Relaxed surfaces of SrZnO2 (Pnma)

Miller indices refer to the conventional cell with roughly a = 5.8 Å, b = 3.4 Å, c = 11.4 Å. A slab's termination, or an adsorbate's site, needn't be the most stable one. Unless it was free, the lattice is the bulk crystal's, which may come from another functional.

A (001) slab (8 O, 4 Sr and 4 Zn atoms), relaxed in r2SCAN+rVV10 with the first 6 atoms held:
16
Lattice="3.3265 0 0 0 5.7924 0 0 0 25.781" pbc="T T F"
Zn 0.832 1.737 11.426
Sr 2.495 4.708 11.402
O 2.495 1.389 12.438
O 0.832 4.404 13.343
Sr 0.832 1.085 14.379
Zn 2.495 4.055 14.355
O 2.495 4.197 7.895
Zn 0.832 4.688 8.604
Sr 2.495 1.96 8.842
O 0.832 0.405 9.891
O 0.832 3.228 10.222
O 2.495 2.564 15.559
O 2.495 5.387 15.89
Sr 0.832 3.832 16.94
Zn 2.495 1.104 17.177
O 0.832 1.595 17.886

A (001) slab (16 O, 8 Sr and 8 Zn atoms), relaxed in r2SCAN+rVV10 with the first 18 atoms held:
32
Lattice="3.3265 0 0 0 5.7924 0 0 0 37.0679" pbc="T T F"
O 2.495 1.389 12.438
O 0.832 4.404 13.343
Sr 0.832 1.085 14.379
Zn 2.495 4.055 14.355
O 2.495 2.581 15.62
O 2.495 5.478 15.805
Sr 0.832 3.981 17.046
Zn 2.495 1.159 17.07
O 0.832 1.507 18.081
O 2.495 4.285 18.987
Sr 2.495 1.811 20.022
Zn 0.832 4.633 19.998
O 0.832 0.315 21.263
O 0.832 3.211 21.448
Zn 0.832 1.737 22.713
Sr 2.495 4.708 22.689
O 2.495 1.389 23.724
O 0.832 4.404 24.63
O 2.495 4.25 7.906
Zn 0.832 4.747 8.602
Sr 2.495 2.015 8.868
O 0.832 0.458 9.901
O 0.832 3.271 10.239
Sr 2.495 4.796 11.358
Zn 0.832 1.803 11.479
Zn 2.495 3.989 25.589
Sr 0.832 0.997 25.71
O 2.495 2.521 26.829
O 2.495 5.335 27.167
Sr 0.832 3.778 28.2
Zn 2.495 1.046 28.466
O 0.832 1.542 29.162
